Relaxed structures: Cmcm TiSi2(001) on P63/mmc Ru(10-10)

2 cells of TiSi2(001) on 4 of Ru(10-10), with [100] along [2-42-3]; the film is strained by −0.3% and −2.8% in the plane and +1.1% along its normal. The learned potential PET-MAD placed the film on the substrate, for up to three pairs of terminations. DFT then relaxed up to 6 Å on each side of the interface, with the rest of the substrate held and the rest of the film rigid, and the same atoms of each slab alone.

The interface (40 Ru, 28 Si and 14 Ti atoms), relaxed in r2SCAN+rVV10:
82
Lattice="5.3983 4.2669 0 -5.3983 4.2669 0 0 0 35.84" pbc="T T F"
Ru -2.698 3.196 6.641
Ru 0.001 3.196 6.641
Ru 2.7 3.196 6.641
Ru 0.001 7.463 6.641
Ru -4.047 5.33 7.302
Ru -1.348 5.33 7.302
Ru 1.352 5.33 7.302
Ru 4.051 5.33 7.302
Ru -1.35 3.199 8.826
Ru 1.349 3.199 8.826
Ru -1.35 7.466 8.826
Ru 1.349 7.466 8.826
Ru 0 1.065 9.595
Ru -2.699 5.332 9.595
Ru 0 5.332 9.595
Ru 2.699 5.332 9.595
Ru -2.7 3.2 11.18
Ru -0.001 3.2 11.18
Ru 2.698 3.2 11.18
Ru -0.001 7.466 11.18
Ru -1.349 5.337 11.942
Ru 4.052 5.326 11.948
Ru 1.345 1.072 11.967
Ru 1.355 5.325 11.963
Ru -1.335 3.197 13.49
Ru -1.335 7.461 13.519
Ru 1.338 7.459 13.522
Ru 1.353 3.2 13.552
Ru -0.018 1.064 14.297
Ru -2.7 5.336 14.253
Ru -0.01 5.324 14.264
Ru 2.742 5.321 14.257
Ru -2.66 3.186 15.736
Ru 0.014 3.205 15.827
Ru -0.05 7.451 15.813
Ru 2.714 3.203 15.876
Ru 1.395 5.422 16.513
Ru -4.032 5.243 16.576
Ru -1.405 5.265 16.583
Ru -1.313 1.094 16.893
Si 0.113 2.599 18.182
Si 0.087 8.102 18.248
Ti -2.751 3.223 18.321
Si 2.475 4.426 18.312
Si -2.73 6.147 18.34
Ti -0.016 5.41 18.551
Ti -1.1 1.087 20.198
Si -1.024 3.759 20.168
Si -3.918 4.795 20.157
Si 1.745 5.939 20.202
Si -1.218 6.993 20.213
Ti 1.604 3.181 20.306
Si -0.119 2.592 22.024
Ti -2.739 3.248 22.037
Si 2.619 4.74 22.031
Ti -0.036 5.383 21.998
Si -2.591 5.889 22
Si 0.108 8.052 21.993
Ti -1.084 1.056 23.819
Ti 1.615 3.19 23.819
Si -1.029 3.855 23.818
Si -3.926 4.813 23.819
Si 1.67 5.989 23.818
Si -1.227 6.947 23.819
Si -0.087 2.587 25.588
Ti -2.749 3.265 25.574
Si 2.612 4.721 25.588
Ti -0.05 5.399 25.574
Si -2.601 5.904 25.589
Si 0.098 8.038 25.589
Ti -1.088 1.074 27.376
Ti 1.611 3.207 27.376
Si -1.023 3.841 27.371
Si -3.933 4.819 27.42
Si 1.676 5.975 27.371
Si -1.234 6.952 27.42
Ti -2.741 3.257 29.101
Ti -0.042 5.39 29.101
Si -2.631 5.918 29.157
Si 0.068 8.051 29.157
Si -0.162 2.743 29.286
Si 2.537 4.876 29.286

The strained slab of Cmcm TiSi2(001) alone (28 Si and 14 Ti atoms), relaxed in r2SCAN+rVV10:
42
Lattice="5.3983 4.2669 0 -5.3983 4.2669 0 0 0 24" pbc="T T F"
Si -0.126 2.687 6.509
Si 2.573 4.821 6.509
Si -2.586 5.872 6.603
Si 0.113 8.005 6.603
Ti -2.701 3.21 6.682
Ti -0.002 5.344 6.682
Si -3.9 4.781 8.338
Si -1.201 6.914 8.338
Ti -1.062 1.051 8.399
Ti 1.637 3.184 8.399
Si -0.987 3.798 8.405
Si 1.712 5.931 8.405
Si -0.058 2.566 10.203
Ti -2.708 3.219 10.212
Si 2.641 4.7 10.203
Ti -0.009 5.353 10.212
Si -2.569 5.873 10.184
Si 0.13 8.007 10.184
Ti -1.048 1.02 12.003
Ti 1.652 3.154 12.003
Si -0.993 3.819 12.003
Si -3.89 4.777 12.003
Si 1.706 5.953 12.003
Si -1.19 6.911 12.003
Si -0.051 2.551 13.773
Ti -2.713 3.229 13.758
Si 2.649 4.685 13.773
Ti -0.013 5.363 13.758
Si -2.564 5.868 13.774
Si 0.135 8.002 13.774
Ti -1.052 1.038 15.561
Ti 1.647 3.171 15.561
Si -0.987 3.805 15.555
Si -3.896 4.783 15.604
Si 1.712 5.939 15.555
Si -1.197 6.916 15.604
Ti -2.705 3.221 17.285
Ti -0.006 5.354 17.285
Si -2.595 5.882 17.342
Si 0.104 8.015 17.342
Si -0.126 2.707 17.471
Si 2.573 4.84 17.471
